Relaxed structures from a DFT study of a neutral Be atom on Ga's site in clean GaAs(001)-β2(2×4)

They can include metastable forms and reference structures, such as a clean host or a free molecule. Learned potentials proposed many of the starting structures, and made any amorphous part.

A slab (As88BeGa75H24, net moment 1 μB), relaxed in r2SCAN+rVV10 with the first 56 atoms held:
188
Lattice="15.9741 0 0 0 15.9741 0 0 0 27.5" pbc="T T F"
H 0.833 0 6
H 3.16 0 6
H 7.154 0 6
H 8.82 0 6
H 11.147 0 6
H 15.141 0 6
H 3.16 3.994 6
H 4.827 3.994 6
H 7.154 3.994 6
H 11.147 3.994 6
H 12.814 3.994 6
H 15.141 3.994 6
H 0.833 7.987 6
H 3.16 7.987 6
H 7.154 7.987 6
H 8.82 7.987 6
H 11.147 7.987 6
H 15.141 7.987 6
H 3.16 11.981 6
H 4.827 11.981 6
H 7.154 11.981 6
H 11.147 11.981 6
H 12.814 11.981 6
H 15.141 11.981 6
As 1.997 0 6.994
As 5.99 0 6.994
As 9.984 0 6.994
As 13.977 0 6.994
As 1.997 3.994 6.994
As 5.99 3.994 6.994
As 9.984 3.994 6.994
As 13.977 3.994 6.994
As 1.997 7.987 6.994
As 5.99 7.987 6.994
As 9.984 7.987 6.994
As 13.977 7.987 6.994
As 1.997 11.981 6.994
As 5.99 11.981 6.994
As 9.984 11.981 6.994
As 13.977 11.981 6.994
Ga 1.997 1.997 8.406
Ga 5.99 1.997 8.406
Ga 9.984 1.997 8.406
Ga 13.977 1.997 8.406
Ga 1.997 5.99 8.406
Ga 5.99 5.99 8.406
Ga 9.984 5.99 8.406
Ga 13.977 5.99 8.406
Ga 1.997 9.984 8.406
Ga 5.99 9.984 8.406
Ga 9.984 9.984 8.406
Ga 13.977 9.984 8.406
Ga 1.997 13.977 8.406
Ga 5.99 13.977 8.406
Ga 9.984 13.977 8.406
Ga 13.977 13.977 8.406
As 0.02 2.02 9.821
As 4.008 1.957 9.828
As 8.013 2.024 9.829
As 12 1.953 9.822
As 0.02 5.964 9.811
As 4.015 6.032 9.808
As 8.004 5.96 9.808
As 11.999 6.037 9.812
As 4.008 9.944 9.828
As 12 9.941 9.823
As 0.02 10.007 9.822
As 8.014 10.012 9.83
As 0.022 13.949 9.812
As 8.004 13.947 9.809
As 4.015 14.019 9.809
As 11.998 14.024 9.813
Ga 0.102 3.998 11.239
Ga 4.037 4.009 11.185
Ga 12.035 4.001 11.173
Ga 0.051 7.98 11.222
Ga 8.047 7.972 11.215
Ga 0.108 11.983 11.243
Ga 4.038 11.995 11.186
Ga 12.034 11.988 11.175
Ga 0.051 15.966 11.221
Ga 8.047 15.958 11.214
Ga 8.1 4.007 11.253
Ga 4.093 7.974 11.279
Ga 12.088 7.983 11.287
Ga 8.102 11.994 11.253
Ga 4.091 15.961 11.28
Ga 12.085 15.97 11.288
As 2.076 4.026 12.643
As 6.053 3.993 12.588
As 10.091 4.029 12.644
As 14.04 4.011 12.582
As 6.054 11.98 12.589
As 10.091 12.011 12.649
As 14.042 12.004 12.58
As 2.061 7.952 12.654
As 6.084 7.984 12.679
As 10.048 7.955 12.656
As 14.072 7.97 12.698
As 2.083 12.006 12.651
As 2.059 15.941 12.653
As 10.045 15.946 12.658
As 6.084 15.971 12.679
As 14.071 15.954 12.696
Ga 2.098 2.012 13.994
Ga 6.062 2.029 14.042
Ga 10.023 2.018 14
Ga 14.052 2.043 14.015
Ga 6.061 5.953 14.041
Ga 2.111 9.987 14.007
Ga 6.066 10.018 14.041
Ga 10.028 9.994 14.002
Ga 14.059 10.039 14.01
Ga 6.063 13.94 14.04
Ga 14.055 5.937 14.088
Ga 2.007 5.972 14.134
Ga 10.122 5.974 14.135
Ga 14.053 13.926 14.093
Ga 2.004 13.959 14.131
Ga 10.124 13.962 14.134
As 0.115 2.045 15.365
As 4.067 2.048 15.44
As 12.013 2.029 15.363
As 8.053 2.072 15.449
As 0.121 10.038 15.366
As 12.021 10.029 15.361
As 4.065 5.928 15.457
As 8.061 5.929 15.457
As 4.086 10.016 15.46
As 8.055 10.037 15.452
As 4.064 13.922 15.454
As 8.063 13.918 15.456
As 0.004 5.953 15.601
As 12.13 5.961 15.6
As 0.005 13.942 15.604
As 12.126 13.951 15.606
Ga 4.053 0.002 16.743
Ga 8.066 0.01 16.736
Ga 12.301 0.122 16.834
Ga 15.806 0.123 16.821
Ga 4.092 7.962 16.778
Ga 8.039 7.982 16.756
Ga 12.33 8.115 16.81
Ga 15.816 8.112 16.813
Ga 12.227 3.865 16.959
Ga 15.894 3.868 16.979
Ga 4.137 3.983 16.972
Ga 7.957 4.005 16.992
Ga 12.224 11.86 16.972
Ga 15.898 11.861 16.983
Ga 4.117 11.976 16.96
Ga 8.01 11.98 16.971
As 10.186 8.025 18.045
As 1.962 0.011 18.089
As 6.061 0.028 18.08
As 10.158 0.019 18.087
As 1.967 7.995 18.075
As 6.083 7.896 18.183
As 14.057 0.71 18.438
As 2.072 3.971 18.377
As 10.061 3.957 18.365
As 14.067 8.697 18.433
As 2.079 11.965 18.4
As 10.061 11.984 18.4
As 14.051 3.235 18.492
As 14.056 11.221 18.496
As 6.061 11.983 18.509
As 6.037 4.091 18.565
Ga 9.527 6.118 19.338
Ga 2.644 6.115 19.423
Ga 9.47 9.848 19.442
Ga 2.659 14.118 19.441
Ga 9.462 14.131 19.445
Ga 2.666 1.856 19.464
Ga 9.445 1.854 19.472
Ga 2.671 9.828 19.461
Be 5.855 6.161 19.641
Ga 6.045 1.838 19.715
Ga 6.012 9.773 19.743
Ga 6.056 14.206 19.722
As 7.775 6.8 20.83
As 4.174 6.691 21.118
As 4.121 1.255 21.248
As 7.982 1.262 21.247
As 7.993 9.22 21.209
As 4.114 14.722 21.234
As 8.001 14.729 21.235
As 4.101 9.188 21.252

A slab (As88BeGa75H24, net moment 1 μB), relaxed in r2SCAN+rVV10 with the first 56 atoms held:
188
Lattice="15.9741 0 0 0 15.9741 0 0 0 27.5" pbc="T T F"
H 0.833 0 6
H 3.16 0 6
H 7.154 0 6
H 8.82 0 6
H 11.147 0 6
H 15.141 0 6
H 3.16 3.994 6
H 4.827 3.994 6
H 7.154 3.994 6
H 11.147 3.994 6
H 12.814 3.994 6
H 15.141 3.994 6
H 0.833 7.987 6
H 3.16 7.987 6
H 7.154 7.987 6
H 8.82 7.987 6
H 11.147 7.987 6
H 15.141 7.987 6
H 3.16 11.981 6
H 4.827 11.981 6
H 7.154 11.981 6
H 11.147 11.981 6
H 12.814 11.981 6
H 15.141 11.981 6
As 1.997 0 6.994
As 5.99 0 6.994
As 9.984 0 6.994
As 13.977 0 6.994
As 1.997 3.994 6.994
As 5.99 3.994 6.994
As 9.984 3.994 6.994
As 13.977 3.994 6.994
As 1.997 7.987 6.994
As 5.99 7.987 6.994
As 9.984 7.987 6.994
As 13.977 7.987 6.994
As 1.997 11.981 6.994
As 5.99 11.981 6.994
As 9.984 11.981 6.994
As 13.977 11.981 6.994
Ga 1.997 1.997 8.406
Ga 5.99 1.997 8.406
Ga 9.984 1.997 8.406
Ga 13.977 1.997 8.406
Ga 1.997 5.99 8.406
Ga 5.99 5.99 8.406
Ga 9.984 5.99 8.406
Ga 13.977 5.99 8.406
Ga 1.997 9.984 8.406
Ga 5.99 9.984 8.406
Ga 9.984 9.984 8.406
Ga 13.977 9.984 8.406
Ga 1.997 13.977 8.406
Ga 5.99 13.977 8.406
Ga 9.984 13.977 8.406
Ga 13.977 13.977 8.406
As 0.022 2.022 9.823
As 4.008 1.957 9.829
As 8.014 2.024 9.83
As 11.999 1.952 9.824
As 0.021 5.964 9.811
As 4.015 6.032 9.808
As 8.004 5.959 9.808
As 11.999 6.036 9.811
As 4.008 9.944 9.828
As 12 9.939 9.823
As 0.02 10.007 9.822
As 8.013 10.01 9.829
As 8.004 13.946 9.808
As 0.02 13.952 9.81
As 4.015 14.02 9.808
As 11.998 14.023 9.811
Ga 0.107 4.001 11.244
Ga 4.038 4.009 11.186
Ga 12.035 4.001 11.175
Ga 0.051 7.978 11.222
Ga 8.047 7.97 11.214
Ga 0.102 11.985 11.239
Ga 4.037 11.995 11.185
Ga 12.035 11.987 11.173
Ga 0.05 15.967 11.221
Ga 8.047 15.958 11.215
Ga 8.102 4.007 11.253
Ga 4.092 7.973 11.279
Ga 12.088 7.98 11.287
Ga 8.1 11.993 11.252
Ga 4.091 15.96 11.28
Ga 12.085 15.967 11.288
As 6.054 3.992 12.589
As 10.091 4.027 12.649
As 14.042 4.007 12.581
As 2.076 12.014 12.642
As 6.053 11.98 12.587
As 10.091 12.01 12.644
As 14.039 12.001 12.581
As 2.083 4.034 12.653
As 2.061 7.955 12.655
As 6.084 7.982 12.679
As 10.047 7.952 12.655
As 14.072 7.966 12.698
As 2.059 15.941 12.654
As 10.045 15.935 12.658
As 6.084 15.969 12.679
As 14.07 15.957 12.697
Ga 2.097 2.012 13.993
Ga 6.062 2.028 14.04
Ga 10.029 2.008 13.995
Ga 14.051 2.044 14.021
Ga 6.067 5.952 14.041
Ga 2.099 9.999 13.994
Ga 6.061 10.016 14.041
Ga 10.028 9.995 13.996
Ga 14.053 10.034 14.013
Ga 6.063 13.939 14.041
Ga 14.06 5.932 14.085
Ga 2.018 5.985 14.148
Ga 10.122 5.975 14.141
Ga 14.053 13.928 14.087
Ga 2.006 13.958 14.133
Ga 10.117 13.951 14.14
As 0.117 2.048 15.369
As 4.066 2.045 15.438
As 8.059 2.049 15.44
As 12.011 2.026 15.37
As 0.116 10.038 15.364
As 4.067 10.04 15.44
As 8.057 10.039 15.441
As 12.015 10.015 15.363
As 8.057 5.93 15.467
As 4.085 5.953 15.477
As 4.065 13.919 15.455
As 8.056 13.895 15.466
As 12.135 5.949 15.597
As 0.007 5.953 15.604
As 0.002 13.944 15.6
As 12.127 13.947 15.599
Ga 4.053 -0.001 16.743
Ga 8.066 15.965 16.736
Ga 12.301 0.115 16.834
Ga 15.807 0.123 16.82
Ga 4.089 8.016 16.777
Ga 8.038 7.993 16.754
Ga 12.33 8.096 16.812
Ga 15.814 8.111 16.813
Ga 12.222 3.861 16.972
Ga 15.896 3.871 16.985
Ga 4.117 3.983 16.96
Ga 8.008 3.98 16.97
Ga 12.228 11.856 16.958
Ga 15.894 11.863 16.978
Ga 4.136 11.978 16.972
Ga 7.957 11.956 16.994
As 10.186 7.973 18.044
As 1.962 0.015 18.089
As 10.158 0.005 18.087
As 1.966 8.006 18.075
As 6.061 15.947 18.081
As 6.083 8.078 18.181
As 14.058 0.705 18.438
As 2.079 3.98 18.4
As 10.059 3.96 18.399
As 14.065 8.695 18.431
As 2.071 11.975 18.377
As 10.064 11.987 18.366
As 14.053 3.23 18.497
As 6.059 3.966 18.509
As 14.052 11.221 18.489
As 6.037 11.86 18.566
Ga 2.652 6.14 19.429
Ga 9.488 6.118 19.411
Ga 9.508 9.848 19.371
Ga 2.646 14.112 19.434
Ga 9.462 14.114 19.442
Ga 9.444 1.836 19.474
Ga 2.676 1.851 19.471
Ga 2.661 9.854 19.453
Ga 6.056 1.751 19.74
Ga 6.008 6.184 19.724
Be 5.844 9.794 19.656
Ga 6.044 14.12 19.699
As 7.761 9.138 20.853
As 4.177 9.254 21.147
As 7.999 6.717 21.185
As 4.091 6.754 21.227
As 4.111 14.687 21.224
As 7.989 14.679 21.224
As 4.12 1.22 21.258
As 7.993 1.213 21.258

A slab (As88BeGa75H24, net moment 1 μB), relaxed in r2SCAN+rVV10 with the first 56 atoms held:
188
Lattice="15.9741 0 0 0 15.9741 0 0 0 27.5" pbc="T T F"
H 0.833 0 6
H 3.16 0 6
H 7.154 0 6
H 8.82 0 6
H 11.147 0 6
H 15.141 0 6
H 3.16 3.994 6
H 4.827 3.994 6
H 7.154 3.994 6
H 11.147 3.994 6
H 12.814 3.994 6
H 15.141 3.994 6
H 0.833 7.987 6
H 3.16 7.987 6
H 7.154 7.987 6
H 8.82 7.987 6
H 11.147 7.987 6
H 15.141 7.987 6
H 3.16 11.981 6
H 4.827 11.981 6
H 7.154 11.981 6
H 11.147 11.981 6
H 12.814 11.981 6
H 15.141 11.981 6
As 1.997 0 6.994
As 5.99 0 6.994
As 9.984 0 6.994
As 13.977 0 6.994
As 1.997 3.994 6.994
As 5.99 3.994 6.994
As 9.984 3.994 6.994
As 13.977 3.994 6.994
As 1.997 7.987 6.994
As 5.99 7.987 6.994
As 9.984 7.987 6.994
As 13.977 7.987 6.994
As 1.997 11.981 6.994
As 5.99 11.981 6.994
As 9.984 11.981 6.994
As 13.977 11.981 6.994
Ga 1.997 1.997 8.406
Ga 5.99 1.997 8.406
Ga 9.984 1.997 8.406
Ga 13.977 1.997 8.406
Ga 1.997 5.99 8.406
Ga 5.99 5.99 8.406
Ga 9.984 5.99 8.406
Ga 13.977 5.99 8.406
Ga 1.997 9.984 8.406
Ga 5.99 9.984 8.406
Ga 9.984 9.984 8.406
Ga 13.977 9.984 8.406
Ga 1.997 13.977 8.406
Ga 5.99 13.977 8.406
Ga 9.984 13.977 8.406
Ga 13.977 13.977 8.406
As 0.02 2.02 9.821
As 4.008 1.956 9.83
As 8.013 2.025 9.83
As 12.001 1.953 9.822
As 0.02 5.964 9.811
As 4.016 6.032 9.809
As 8.004 5.959 9.809
As 11.999 6.036 9.811
As 4.008 9.944 9.829
As 12.001 9.94 9.822
As 0.02 10.008 9.822
As 8.013 10.011 9.829
As 8.003 13.947 9.809
As 0.02 13.951 9.811
As 4.016 14.02 9.81
As 11.999 14.024 9.812
Ga 0.098 3.998 11.239
Ga 4.038 4.008 11.186
Ga 12.036 4 11.174
Ga 0.047 7.979 11.221
Ga 8.051 7.971 11.214
Ga 0.099 11.985 11.24
Ga 4.04 11.995 11.188
Ga 12.037 11.988 11.173
Ga 0.047 15.966 11.221
Ga 8.049 15.959 11.215
Ga 8.104 4.007 11.254
Ga 4.092 7.974 11.28
Ga 12.089 7.982 11.286
Ga 8.102 11.994 11.252
Ga 4.095 15.961 11.283
Ga 12.088 15.969 11.287
As 2.074 4.025 12.64
As 6.055 3.993 12.59
As 10.094 4.025 12.645
As 14.04 4.011 12.585
As 2.075 12.014 12.642
As 6.057 11.978 12.594
As 10.092 12.013 12.644
As 14.039 11.998 12.587
As 6.088 -0.001 12.684
As 2.058 7.954 12.651
As 6.086 7.984 12.679
As 10.05 7.954 12.654
As 14.07 7.966 12.7
As 2.058 15.94 12.652
As 10.048 15.942 12.655
As 14.07 15.958 12.701
Ga 2.093 2.01 13.99
Ga 6.074 2.034 14.048
Ga 10.035 2.011 13.998
Ga 14.046 2.047 14.024
Ga 6.069 5.954 14.041
Ga 2.094 9.999 13.989
Ga 6.073 10.013 14.047
Ga 10.034 9.999 13.994
Ga 14.046 10.03 14.021
Ga 6.071 13.94 14.044
Ga 14.045 5.936 14.094
Ga 1.998 5.972 14.127
Ga 10.136 5.972 14.135
Ga 14.052 13.927 14.092
Ga 2.004 13.96 14.132
Ga 10.128 13.96 14.132
As 0.116 2.047 15.37
As 4.065 2.041 15.432
As 12.012 2.039 15.376
As 4.06 5.932 15.446
As 0.116 10.034 15.368
As 4.067 10.036 15.435
As 12.009 10.015 15.373
As 8.069 2.069 15.451
As 8.07 5.927 15.452
As 8.07 10.031 15.452
As 4.067 13.923 15.454
As 8.071 13.915 15.462
As 0.001 5.953 15.603
As 12.129 5.955 15.61
As 0.004 13.944 15.606
As 12.128 13.95 15.604
Ga 4.054 0.001 16.747
Ga 8.087 0.009 16.74
Ga 4.045 7.986 16.733
Ga 12.301 0.121 16.83
Ga 15.802 0.125 16.824
Ga 8.122 7.974 16.754
Ga 12.262 8.104 16.843
Ga 15.789 8.108 16.814
Ga 4.109 3.981 16.948
Ga 12.165 3.865 17
Ga 15.871 3.871 16.981
Ga 8.058 4.007 16.987
Ga 12.221 11.858 16.966
Ga 15.886 11.86 16.979
Ga 4.12 11.976 16.96
Ga 8.025 11.97 16.971
As 1.964 0.015 18.094
As 6.071 0.005 18.075
As 10.171 0.034 18.097
As 10.175 7.892 18.144
As 1.954 8.002 18.085
As 6.069 7.996 18.057
As 14.055 0.708 18.439
As 2.072 3.975 18.392
As 10.068 4.067 18.445
As 14.045 8.696 18.431
As 2.077 11.974 18.395
As 10.071 11.972 18.401
As 14.038 3.234 18.494
As 6.061 3.969 18.483
As 14.05 11.219 18.494
As 6.07 11.975 18.51
Be 9.665 6.091 19.285
Ga 2.635 6.127 19.429
Ga 9.519 9.813 19.438
Ga 2.666 14.121 19.442
Ga 9.482 14.131 19.44
Ga 2.682 1.853 19.472
Ga 9.479 1.909 19.452
Ga 2.666 9.845 19.457
Ga 6.068 1.776 19.744
Ga 5.963 6.165 19.681
Ga 6.041 9.764 19.731
Ga 6.072 14.193 19.729
As 8.12 6.782 20.723
As 8.023 1.262 21.237
As 4.093 6.726 21.23
As 4.113 9.231 21.249
As 8.023 9.186 21.194
As 4.122 14.707 21.238
As 8.022 14.727 21.231
As 4.129 1.24 21.261

A slab (As88BeGa75H24, net moment 1 μB), relaxed in r2SCAN+rVV10 with the first 56 atoms held:
188
Lattice="15.9741 0 0 0 15.9741 0 0 0 27.5" pbc="T T F"
H 0.833 0 6
H 3.16 0 6
H 7.154 0 6
H 8.82 0 6
H 11.147 0 6
H 15.141 0 6
H 3.16 3.994 6
H 4.827 3.994 6
H 7.154 3.994 6
H 11.147 3.994 6
H 12.814 3.994 6
H 15.141 3.994 6
H 0.833 7.987 6
H 3.16 7.987 6
H 7.154 7.987 6
H 8.82 7.987 6
H 11.147 7.987 6
H 15.141 7.987 6
H 3.16 11.981 6
H 4.827 11.981 6
H 7.154 11.981 6
H 11.147 11.981 6
H 12.814 11.981 6
H 15.141 11.981 6
As 1.997 0 6.994
As 5.99 0 6.994
As 9.984 0 6.994
As 13.977 0 6.994
As 1.997 3.994 6.994
As 5.99 3.994 6.994
As 9.984 3.994 6.994
As 13.977 3.994 6.994
As 1.997 7.987 6.994
As 5.99 7.987 6.994
As 9.984 7.987 6.994
As 13.977 7.987 6.994
As 1.997 11.981 6.994
As 5.99 11.981 6.994
As 9.984 11.981 6.994
As 13.977 11.981 6.994
Ga 1.997 1.997 8.406
Ga 5.99 1.997 8.406
Ga 9.984 1.997 8.406
Ga 13.977 1.997 8.406
Ga 1.997 5.99 8.406
Ga 5.99 5.99 8.406
Ga 9.984 5.99 8.406
Ga 13.977 5.99 8.406
Ga 1.997 9.984 8.406
Ga 5.99 9.984 8.406
Ga 9.984 9.984 8.406
Ga 13.977 9.984 8.406
Ga 1.997 13.977 8.406
Ga 5.99 13.977 8.406
Ga 9.984 13.977 8.406
Ga 13.977 13.977 8.406
As 0.019 2.021 9.822
As 4.009 1.956 9.831
As 8.013 2.024 9.83
As 12.001 1.953 9.823
As 0.02 5.964 9.811
As 4.016 6.032 9.809
As 8.004 5.959 9.809
As 11.999 6.036 9.811
As 4.008 9.944 9.829
As 12.001 9.94 9.822
As 0.02 10.008 9.822
As 8.013 10.011 9.83
As 8.004 13.946 9.809
As 0.02 13.952 9.811
As 4.016 14.02 9.809
As 11.999 14.023 9.811
Ga 0.098 3.999 11.24
Ga 4.04 4.008 11.187
Ga 12.037 4.001 11.174
Ga 0.046 7.979 11.221
Ga 8.05 7.971 11.214
Ga 0.098 11.986 11.239
Ga 4.038 11.996 11.186
Ga 12.036 11.988 11.174
Ga 0.048 15.967 11.221
Ga 8.05 15.958 11.215
Ga 8.102 4.007 11.253
Ga 4.092 7.972 11.28
Ga 12.089 7.981 11.286
Ga 8.104 11.993 11.253
Ga 4.095 15.959 11.282
Ga 12.089 15.968 11.287
As 2.076 4.026 12.642
As 6.057 3.994 12.593
As 10.093 4.026 12.645
As 14.039 4.014 12.588
As 2.074 12.015 12.64
As 6.055 11.98 12.589
As 10.094 12.013 12.645
As 14.039 12 12.585
As 2.057 7.954 12.651
As 6.085 7.982 12.679
As 10.05 7.953 12.654
As 14.069 7.971 12.701
As 2.059 15.942 12.652
As 10.049 15.939 12.656
As 6.088 15.967 12.684
As 14.071 15.954 12.7
Ga 2.098 2.011 13.993
Ga 6.071 2.028 14.044
Ga 10.035 2.01 13.993
Ga 14.052 2.044 14.019
Ga 6.073 5.955 14.045
Ga 2.09 10 13.988
Ga 6.067 10.015 14.04
Ga 10.041 9.997 13.995
Ga 14.044 10.035 14.024
Ga 6.075 13.934 14.048
Ga 14.045 5.942 14.096
Ga 2 5.972 14.128
Ga 10.129 5.972 14.134
Ga 14.048 13.924 14.096
Ga 2.001 13.961 14.129
Ga 10.13 13.958 14.137
As 0.119 2.044 15.369
As 4.07 2.044 15.439
As 12.014 2.029 15.37
As 8.068 2.052 15.445
As 4.065 5.931 15.449
As 0.115 10.035 15.368
As 4.062 10.036 15.43
As 8.065 10.042 15.436
As 12.013 10.024 15.377
As 4.063 13.926 15.448
As 8.072 5.936 15.466
As 8.073 13.898 15.467
As 0.002 5.955 15.604
As 12.122 5.964 15.611
As 0.004 13.941 15.605
As 12.128 13.941 15.609
Ga 4.055 0 16.747
Ga 4.043 7.989 16.731
Ga 8.088 15.966 16.74
Ga 12.3 0.114 16.829
Ga 15.805 0.121 16.822
Ga 8.116 8.001 16.751
Ga 12.265 8.109 16.846
Ga 15.788 8.111 16.817
Ga 4.109 11.978 16.948
Ga 12.221 3.866 16.968
Ga 15.887 3.87 16.979
Ga 4.12 3.984 16.959
Ga 8.025 3.99 16.97
Ga 12.171 11.859 16.999
Ga 15.873 11.859 16.981
Ga 8.057 11.953 16.988
As 1.965 0.011 18.094
As 1.955 7.997 18.084
As 6.066 7.979 18.055
As 10.165 8.106 18.141
As 6.071 15.971 18.075
As 10.172 15.964 18.096
As 14.056 0.706 18.436
As 2.078 3.972 18.395
As 10.07 3.973 18.4
As 14.047 8.695 18.434
As 10.064 11.88 18.447
As 2.072 11.971 18.392
As 14.052 3.232 18.495
As 6.07 3.975 18.509
As 14.04 11.222 18.494
As 6.061 11.982 18.484
Be 9.645 9.878 19.318
Ga 2.648 6.124 19.428
Ga 9.536 6.154 19.406
Ga 2.665 14.115 19.443
Ga 9.497 14.06 19.423
Ga 2.684 1.848 19.472
Ga 9.465 1.836 19.469
Ga 2.653 9.842 19.459
Ga 6.072 1.765 19.746
Ga 6.038 6.192 19.712
Ga 5.96 9.792 19.698
Ga 6.068 14.182 19.727
As 8.111 9.162 20.746
As 4.105 6.71 21.226
As 8.029 6.749 21.17
As 4.122 14.703 21.238
As 8.031 14.681 21.214
As 4.131 1.236 21.262
As 8.015 1.215 21.255
As 4.1 9.216 21.255

A slab (As88BeGa75H24, net moment 1 μB), relaxed in r2SCAN+rVV10 with the first 56 atoms held:
188
Lattice="15.9741 0 0 0 15.9741 0 0 0 27.5" pbc="T T F"
H 0.833 0 6
H 3.16 0 6
H 7.154 0 6
H 8.82 0 6
H 11.147 0 6
H 15.141 0 6
H 3.16 3.994 6
H 4.827 3.994 6
H 7.154 3.994 6
H 11.147 3.994 6
H 12.814 3.994 6
H 15.141 3.994 6
H 0.833 7.987 6
H 3.16 7.987 6
H 7.154 7.987 6
H 8.82 7.987 6
H 11.147 7.987 6
H 15.141 7.987 6
H 3.16 11.981 6
H 4.827 11.981 6
H 7.154 11.981 6
H 11.147 11.981 6
H 12.814 11.981 6
H 15.141 11.981 6
As 1.997 0 6.994
As 5.99 0 6.994
As 9.984 0 6.994
As 13.977 0 6.994
As 1.997 3.994 6.994
As 5.99 3.994 6.994
As 9.984 3.994 6.994
As 13.977 3.994 6.994
As 1.997 7.987 6.994
As 5.99 7.987 6.994
As 9.984 7.987 6.994
As 13.977 7.987 6.994
As 1.997 11.981 6.994
As 5.99 11.981 6.994
As 9.984 11.981 6.994
As 13.977 11.981 6.994
Ga 1.997 1.997 8.406
Ga 5.99 1.997 8.406
Ga 9.984 1.997 8.406
Ga 13.977 1.997 8.406
Ga 1.997 5.99 8.406
Ga 5.99 5.99 8.406
Ga 9.984 5.99 8.406
Ga 13.977 5.99 8.406
Ga 1.997 9.984 8.406
Ga 5.99 9.984 8.406
Ga 9.984 9.984 8.406
Ga 13.977 9.984 8.406
Ga 1.997 13.977 8.406
Ga 5.99 13.977 8.406
Ga 9.984 13.977 8.406
Ga 13.977 13.977 8.406
As 0.018 2.018 9.817
As 4.007 1.963 9.826
As 8.012 2.022 9.823
As 11.999 1.959 9.821
As 0.019 5.973 9.807
As 4.014 6.029 9.805
As 8.003 5.968 9.804
As 11.999 6.034 9.809
As 4.007 9.946 9.825
As 12.001 9.941 9.819
As 0.019 10.001 9.818
As 8.013 10.004 9.825
As 0.02 13.958 9.808
As 4.015 14.011 9.806
As 8.004 13.951 9.804
As 11.999 14.014 9.811
Ga 0.083 4.002 11.237
Ga 4.036 4.013 11.196
Ga 8.085 4.009 11.25
Ga 12.019 4.006 11.185
Ga 0.039 7.98 11.232
Ga 8.04 7.971 11.228
Ga 0.083 11.985 11.236
Ga 4.036 11.99 11.196
Ga 12.02 11.98 11.186
Ga 0.04 15.969 11.227
Ga 8.04 15.96 11.216
Ga 4.084 7.972 11.28
Ga 12.067 7.981 11.29
Ga 8.085 11.991 11.25
Ga 4.08 15.96 11.274
Ga 12.076 15.969 11.281
As 2.062 4.032 12.633
As 6.05 4.007 12.593
As 10.072 4.042 12.645
As 14.029 4.016 12.583
As 2.051 7.954 12.65
As 2.062 12.01 12.633
As 6.05 11.967 12.593
As 10.073 11.995 12.646
As 14.03 11.997 12.584
As 2.05 15.942 12.647
As 10.041 15.942 12.645
As 6.072 7.983 12.676
As 10.04 7.955 12.659
As 14.056 7.969 12.695
As 6.073 15.971 12.666
As 14.058 15.956 12.693
Ga 2.086 2.016 13.987
Ga 6.058 2.032 14.029
Ga 10.014 2.016 13.982
Ga 14.036 2.047 14.019
Ga 2.091 9.998 13.996
Ga 9.967 9.987 14.03
Ga 14.03 10.03 14.026
Ga 6.059 13.938 14.029
Ga 14.029 5.941 14.099
Ga 1.998 5.976 14.138
Ga 6.096 5.962 14.067
Ga 6.093 10.007 14.066
Ga 14.038 13.926 14.092
Ga 1.993 13.958 14.127
Ga 10.109 13.955 14.122
Ga 10.06 5.982 14.166
As 0.106 2.049 15.358
As 4.058 2.05 15.421
As 11.995 2.038 15.357
As 8.05 2.068 15.423
As 4.063 5.945 15.44
As 0.104 10.032 15.36
As 4.065 10.025 15.424
As 11.99 10.019 15.357
As 4.056 13.92 15.437
As 8.054 13.902 15.44
As 8.043 6.068 15.526
As 8.04 9.902 15.507
As 12.101 5.964 15.593
As 15.966 5.956 15.598
As 12.11 13.945 15.592
As 15.968 13.941 15.596
Ga 4.043 0.002 16.727
Ga 8.066 0.002 16.713
Be 8.046 7.988 16.714
Ga 12.277 0.119 16.815
Ga 15.799 0.124 16.813
Ga 4.1 7.99 16.764
Ga 12.22 8.107 16.846
Ga 15.794 8.11 16.821
Ga 4.118 3.996 16.942
Ga 8.002 4.042 16.914
Ga 8.002 11.919 16.913
Ga 4.118 11.967 16.942
Ga 12.18 3.876 16.968
Ga 15.886 3.873 16.98
Ga 12.183 11.851 16.968
Ga 15.884 11.856 16.98
As 10.012 8.005 17.93
As 6.184 7.989 17.964
As 1.956 0.014 18.076
As 6.057 0.001 18.053
As 10.146 0.015 18.071
As 1.969 8.002 18.069
As 14.039 0.709 18.416
As 2.075 3.983 18.378
As 10.031 3.994 18.37
As 14.022 8.701 18.411
As 2.075 11.963 18.378
As 10.03 11.956 18.37
As 14.032 3.234 18.474
As 6.066 3.993 18.475
As 14.031 11.224 18.48
As 6.066 11.96 18.475
Ga 9.438 1.868 19.438
Ga 2.662 6.135 19.421
Ga 9.456 6.176 19.371
Ga 9.431 9.799 19.403
Ga 2.654 14.112 19.421
Ga 9.456 14.104 19.409
Ga 2.672 1.858 19.451
Ga 2.681 9.836 19.452
Ga 6.059 1.787 19.709
Ga 6.078 6.24 19.652
Ga 6.075 9.72 19.669
Ga 6.059 14.173 19.692
As 4.124 1.239 21.232
As 7.994 1.24 21.226
As 4.141 6.721 21.191
As 8.016 6.719 21.196
As 4.148 9.222 21.217
As 8.005 9.224 21.223
As 4.115 14.705 21.207
As 8.003 14.706 21.202
